Relaxed crystal structures

Y2Pd (I4/mmm), relaxed in r2SCAN:
{"group": "I4/mmm", "cell": {"a": 3.572, "c": 11.878}, "sites": [["Pd", "2a", 0, 0, 0], ["Y", "4e", 0, 0, 0.3584]]}

Y2Pd (I4/mmm), no spin, relaxed in r2SCAN:
{"group": "I4/mmm", "cell": {"a": 3.518, "c": 12.616}, "sites": [["Pd", "2a", 0, 0, 0], ["Y", "4e", 0, 0, 0.3657]]}

Y2Pd (Pnma), relaxed in r2SCAN:
{"group": "Pnma", "cell": {"a": 7.107, "b": 4.921, "c": 8.757}, "sites": [["Y", "4c", 0.0147, 0.25, 0.1689], ["Y", "4c", 0.1427, 0.25, 0.5837], ["Pd", "4c", 0.2407, 0.25, 0.9079]]}

Y2Pd (Pnma), relaxed in PBEsol:
{"group": "Pnma", "cell": {"a": 7.011, "b": 4.829, "c": 8.667}, "sites": [["Y", "4c", 0.0148, 0.25, 0.1716], ["Y", "4c", 0.1451, 0.25, 0.582], ["Pd", "4c", 0.2407, 0.25, 0.9067]]}

Y7Pd3 (P63mc), no spin, relaxed in r2SCAN:
{"group": "P6_3mc", "cell": {"a": 9.918, "c": 6.365}, "sites": [["Y", "2b", "1/3", "2/3", 0.03], ["Y", "6c", 0.1255, 0.8745, 0.2195], ["Y", "6c", 0.5409, 0.4591, 0.0323], ["Pd", "6c", 0.8098, 0.1902, 0.2936]]}

Y5Pd3 (P63/mcm), relaxed in r2SCAN:
{"group": "P6_3/mcm", "cell": {"a": 8.506, "c": 6.227}, "sites": [["Y", "4d", "1/3", "2/3", 0], ["Y", "6g", 0.2445, 0, 0.25], ["Pd", "6g", 0.602, 0, 0.25]]}

Y3Pd2 (P4/mbm), no spin, relaxed in r2SCAN:
{"group": "P4/mbm", "cell": {"a": 7.747, "c": 4.016}, "sites": [["Y", "2a", 0, 0, 0], ["Y", "4h", 0.163, 0.663, 0.5], ["Pd", "4g", 0.367, 0.867, 0]]}

Y2Pd (I4/mcm), relaxed in r2SCAN:
{"group": "I4/mcm", "cell": {"a": 7.056, "c": 6.169}, "sites": [["Pd", "4a", 0, 0, 0.25], ["Y", "8h", 0.1719, 0.6719, 0]]}

Y2Pd (Fd-3m), no spin, relaxed in r2SCAN:
{"group": "Fd-3m", "origin": 2, "cell": {"a": 13.413}, "sites": [["Y", "16d", 0.5, 0.5, 0.5], ["Y", "48f", 0.3104, 0.125, 0.125], ["Pd", "32e", 0.2787, 0.2787, 0.2787]]}
